Relaxed structures: CdTe/Zn0.4375Mg0.5625Te on Zn0.4375Mg0.5625Te(110)

Each layer is strained to the substrate's lattice, and an alloy is one quasirandom cell.

Bulk CdTe, strained in its (110) plane (CdTe), relaxed in r2SCAN+rVV10:
{"group": "Imm2", "cell": {"a": 4.449, "b": 4.792, "c": 6.292}, "sites": [["Cd", "2a", 0, 0, 0.0087], ["Te", "2b", 0, 0.5, 0.2413]]}

A superlattice of the two layers (32 Cd, 18 Mg, 64 Te and 14 Zn atoms), relaxed in r2SCAN:
128
Lattice="8.8982 0 0 0 12.584 0 0 0 36.9758" pbc="T T T"
Te 2.222 10.867 1.101
Cd 0.018 0.005 1.217
Cd 4.428 0.006 1.204
Te 2.223 4.633 1.211
Te 6.672 4.664 1.226
Cd 0.011 6.346 1.218
Cd 4.434 6.344 1.231
Te 6.672 10.922 1.224
Te 0.003 1.485 3.608
Te 4.443 1.482 3.602
Cd 2.224 3.176 3.615
Cd 6.671 3.171 3.61
Te 0.001 7.791 3.628
Te 4.445 7.795 3.633
Cd 2.222 9.48 3.567
Cd 6.673 9.472 3.632
Cd 0.003 0.035 6.017
Cd 4.443 0.036 6.016
Te 2.223 4.636 6.017
Te 6.672 4.634 6.011
Cd 4.447 6.319 6.022
Cd 8.897 6.321 6.025
Te 2.223 10.931 5.984
Te 6.672 10.942 6.024
Te 0 1.494 8.419
Te 4.446 1.492 8.422
Cd 2.223 3.178 8.42
Cd 6.672 3.175 8.414
Te 0 7.788 8.422
Te 4.447 7.792 8.412
Cd 2.222 9.477 8.396
Cd 6.674 9.473 8.42
Cd 0 0.033 10.821
Cd 4.446 0.032 10.828
Te 2.222 4.641 10.82
Te 6.673 4.643 10.809
Cd 0 6.328 10.828
Cd 4.447 6.323 10.805
Te 2.223 10.929 10.806
Te 6.673 10.934 10.82
Te -0.001 1.497 13.221
Te 4.449 1.491 13.234
Cd 2.225 3.178 13.221
Cd 6.672 3.178 13.206
Te 0 7.775 13.242
Te 4.448 7.783 13.202
Cd 2.221 9.467 13.209
Cd 6.676 9.466 13.217
Cd 8.897 0.046 15.629
Te 2.222 4.617 15.638
Te 6.675 4.618 15.619
Cd 4.449 6.309 15.589
Te 2.222 10.946 15.601
Te 6.678 10.939 15.609
Cd 4.451 0.046 15.652
Cd 0 6.317 15.653
Te 4.447 7.833 17.947
Cd 2.206 3.142 18.039
Cd 6.689 3.14 18.017
Cd 2.208 9.504 18.012
Cd 6.698 9.493 18.022
Te 0 1.42 18.084
Te 4.447 1.455 18.097
Te 0.012 7.771 18.074
Zn 4.427 0.002 20.306
Te 2.154 4.777 20.345
Te 6.753 4.842 20.262
Zn 0.025 6.349 20.299
Mg 4.438 6.344 20.254
Te 6.666 11.128 20.334
Zn 0.008 12.571 20.307
Te 2.223 11.1 20.353
Te 0.072 1.587 22.415
Te 4.375 1.612 22.408
Zn 2.211 3.15 22.429
Mg 6.687 3.162 22.445
Te 4.449 8.038 22.437
Te 8.897 7.99 22.385
Zn 6.68 9.496 22.418
Zn 2.216 9.488 22.465
Te 2.222 4.654 24.622
Te 6.678 10.966 24.618
Te 6.672 4.751 24.714
Mg 0.03 6.359 24.664
Mg 4.416 6.361 24.658
Te 2.214 10.88 24.733
Mg 0.027 12.558 24.677
Mg 4.415 12.562 24.675
Te 4.38 7.949 26.934
Te 4.45 1.504 27.005
Te 8.896 1.476 27.006
Mg 2.208 3.136 26.964
Mg 6.69 3.148 26.981
Te 0.085 7.89 27.004
Zn 2.218 9.466 26.993
Mg 6.694 9.482 26.966
Te 2.161 4.767 29.221
Te 6.763 4.856 29.162
Zn 0.047 6.375 29.185
Mg 4.436 6.359 29.186
Te 2.223 11.031 29.163
Te 6.666 11.115 29.231
Zn 0.023 12.551 29.192
Zn 4.411 12.567 29.183
Te 0.083 1.568 31.304
Te 4.374 1.599 31.285
Zn 2.215 3.144 31.316
Mg 6.693 3.155 31.344
Te 0.002 7.993 31.285
Zn 2.217 9.488 31.34
Zn 6.685 9.499 31.332
Te 4.453 8.043 31.373
Te 2.223 4.666 33.494
Mg 0.029 6.352 33.543
Te 6.678 10.969 33.53
Mg 4.417 12.556 33.549
Te 6.672 4.758 33.609
Mg 4.416 6.353 33.579
Te 2.22 10.879 33.613
Mg 0.032 12.555 33.575
Te 4.45 1.553 35.823
Te 8.896 1.558 35.84
Mg 2.225 3.168 35.841
Te 0.07 7.908 35.844
Mg 6.672 3.172 35.879
Te 4.378 7.912 35.871
Zn 2.223 9.43 35.851
Mg 6.675 9.456 35.858
